Relaxed surfaces of HgF2 (Cmce)

Miller indices refer to the conventional cell with roughly a = 5.2 Å, b = 17.6 Å, c = 5.5 Å. A slab's termination, or an adsorbate's site, needn't be the most stable one. Unless it was free, the lattice is the bulk crystal's, which may come from another functional.

A (151) slab (60 F and 30 Hg atoms), relaxed in r2SCAN with the first 30 atoms held:
90
Lattice="7.7506 0 0 1.703 12.8852 0 0 0 26.6648" pbc="T T F"
F 7.516 6.437 11.094
F 6.026 0.888 11.167
Hg 9.304 12.061 11.547
Hg 5.54 11.979 11.618
F 5.531 9.58 11.738
F 1.656 9.747 11.929
F 1.75 4.813 12.18
F 5.625 4.981 12.371
Hg 5.617 2.581 12.491
Hg 1.852 2.5 12.563
F 3.428 0.787 12.942
F 3.641 8.124 13.016
F 7.516 8.291 13.207
Hg 3.688 5.824 13.332
Hg 7.563 5.824 13.332
F 7.116 11.38 13.267
F 0.26 0.268 13.398
F 7.61 3.357 13.458
F 3.734 3.525 13.649
F 3.947 10.861 13.722
Hg 5.523 9.148 14.102
Hg 1.758 9.067 14.173
F 1.75 6.668 14.294
F 5.625 6.835 14.484
F 5.719 1.901 14.735
F 1.844 2.069 14.926
Hg 3.538 12.554 15.047
Hg 7.524 12.473 15.118
F 9.1 10.76 15.498
F 7.61 5.212 15.571
F 4.199 7.953 6.193
F 2.08 10.504 6.882
F 5.624 11.294 7.035
Hg 5.73 8.684 7.223
Hg 2.001 8.493 7.311
F 1.614 6.512 7.578
F 1.802 1.125 7.879
F 5.622 1.521 8.09
F 7.439 9.367 8.078
Hg 3.619 11.791 8.231
Hg 7.268 11.962 8.175
F 3.888 9.552 8.628
F 4.008 4.475 8.75
Hg 3.482 2.277 8.947
F 9.206 12.414 8.936
F 1.367 3.622 9.043
Hg 7.557 1.929 9.129
F 5.423 12.844 9.438
F 5.708 7.656 9.498
Hg 1.839 5.581 9.822
F 1.666 7.97 9.797
Hg 5.581 5.488 10.008
F 6.583 3.566 10.322
F 7.418 11.02 10.408
F 3.526 11.278 10.643
F 1.187 1.211 10.821
Hg 7.485 8.745 10.805
Hg 3.584 8.833 10.802
F 3.625 6.443 10.907
F 3.729 2.898 11.07
F 3.646 8.75 15.595
F 3.75 5.205 15.758
F 6.188 10.437 15.844
Hg 3.791 2.815 15.863
Hg 7.641 2.903 15.86
F 3.849 0.371 16.022
F 7.708 0.628 16.256
F 8.543 8.082 16.343
Hg 1.795 6.161 16.657
Hg 5.536 6.067 16.843
F 5.709 3.678 16.868
F 1.667 3.992 17.167
F 3.655 11.689 17.226
Hg 7.568 9.719 17.535
F 6.008 8.026 17.622
Hg 3.893 9.372 17.718
F 7.623 12.119 17.728
F 3.368 7.173 17.915
F 3.487 2.097 18.037
Hg 5.46 12.743 18.434
Hg 1.81 12.571 18.49
F 7.686 2.282 18.587
F 1.753 10.127 18.575
F 5.573 10.523 18.786
F 5.761 5.136 19.087
Hg 1.645 2.965 19.442
Hg 5.374 3.156 19.353
F 1.751 0.355 19.629
F 5.295 1.144 19.783
F 3.177 3.696 20.472

A (130) slab (36 F and 18 Hg atoms), relaxed in r2SCAN with the first 18 atoms held:
54
Lattice="5.5465 0 0 0 11.7543 0 0 0 25.0065" pbc="T T F"
F 3.267 7.27 10.984
F 1.387 1.86 11.43
F 1.387 9.711 11.444
Hg 0 0 11.525
Hg 0.077 3.873 11.482
F 4.16 2.043 11.605
Hg 5.469 7.881 11.567
F 4.16 9.895 11.62
F 2.279 4.484 12.065
F 5.053 5.4 12.941
Hg 2.696 2.003 13.439
F 1.387 7.841 13.401
F 1.387 11.744 13.387
Hg 2.851 6.011 13.524
Hg 2.773 9.884 13.482
F 4.16 0.173 13.562
F 4.16 8.025 13.577
F 0.494 2.614 14.022
F 5.055 9.831 6.87
F 1.19 5.381 7.287
F 1.264 1.606 7.517
F 4.124 2.219 7.472
Hg 0.244 11.604 7.45
Hg 5.433 3.803 7.562
F 4.032 6.035 7.636
Hg 0.052 7.465 7.838
F 2.083 8.147 8.241
F 1.447 3.671 9.44
F 5.012 8.948 9.406
F 4.323 0.111 9.492
Hg 2.85 1.874 9.511
Hg 2.646 5.715 9.488
F 1.61 11.517 9.476
F 4.164 3.984 9.665
Hg 2.908 9.695 9.672
F 0.5 6.245 10.12
F 3.273 3.639 14.886
Hg 0.135 0.19 15.335
F 1.39 5.9 15.342
Hg 5.419 4.169 15.519
Hg 0.076 8.011 15.495
F 1.55 9.774 15.515
F 4.383 10.122 15.53
F 2.239 0.936 15.6
F 4.22 6.214 15.567
F 4.856 1.738 16.765
Hg 2.825 2.419 17.168
F 1.259 3.849 17.371
Hg 2.66 6.081 17.444
F 1.351 7.665 17.534
F 4.037 8.278 17.489
Hg 3.018 10.034 17.556
F 3.963 4.503 17.719
F 2.282 0.053 18.136

A (150) slab (48 F and 24 Hg atoms), relaxed in r2SCAN with the first 28 atoms held:
72
Lattice="5.5465 0 0 0 15.9812 0 0 0 26.0306" pbc="T T F"
Hg 2.773 13.689 10.856
F 2.279 4.215 11.039
F 1.387 15.515 11.219
Hg 5.469 7.63 11.388
F 4.16 15.65 11.434
F 1.387 9.435 11.717
Hg 2.696 1.474 11.763
F 4.16 9.57 11.932
F 5.053 4.889 12.113
Hg 0 11.396 12.296
F 0.494 1.923 12.479
F 1.387 13.223 12.659
Hg 2.851 5.338 12.828
F 4.16 13.358 12.874
F 1.387 7.143 13.157
Hg 0.077 15.162 13.203
F 4.16 7.278 13.372
F 3.267 2.597 13.552
Hg 2.773 9.104 13.735
F 2.279 15.611 13.918
F 1.387 10.93 14.098
Hg 5.469 3.046 14.267
F 4.16 11.065 14.313
F 1.387 4.85 14.596
Hg 2.696 12.87 14.642
F 4.16 4.985 14.811
F 5.053 0.304 14.991
Hg 0 6.812 15.174
F 4.051 13.54 6.375
Hg 2.778 14.971 6.891
F 1.444 0.44 7.28
F 4.188 1.036 7.518
Hg 2.869 2.566 8.017
F 1.493 4.132 8.127
F 4.217 10.739 8.053
Hg 5.324 12.411 8.366
F 4.165 4.572 8.527
F 2.439 8.283 8.611
F 1.095 13.988 8.598
Hg 2.686 6.078 9.007
F 3.968 14.458 9.04
Hg 5.462 0.153 9.42
F 1.34 1.845 9.747
F 0.524 6.31 9.742
Hg 2.851 9.953 9.889
F 4.161 2.118 10.067
Hg 0.118 3.889 10.23
F 1.419 11.744 10.208
F 4.121 11.856 10.504
F 3.324 7.079 10.914
F 0.551 13.421 15.117
F 1.348 8.644 15.526
Hg 2.891 0.63 15.8
F 4.192 8.756 15.823
F 1.388 2.402 15.963
Hg 0.078 10.547 16.142
F 4.113 2.674 16.284
F 3.298 14.191 16.288
Hg 2.689 4.366 16.611
F 1.195 6.042 16.99
Hg 5.46 14.423 17.023
F 3.868 6.512 17.433
F 5.213 12.217 17.42
F 1.392 15.928 17.504
Hg 2.551 8.089 17.664
F 4.267 0.387 17.903
Hg 0.096 1.953 18.013
F 1.444 9.762 17.977
F 1.415 3.483 18.513
F 4.217 4.079 18.751
Hg 0.005 5.529 19.14
F 1.278 6.961 19.656
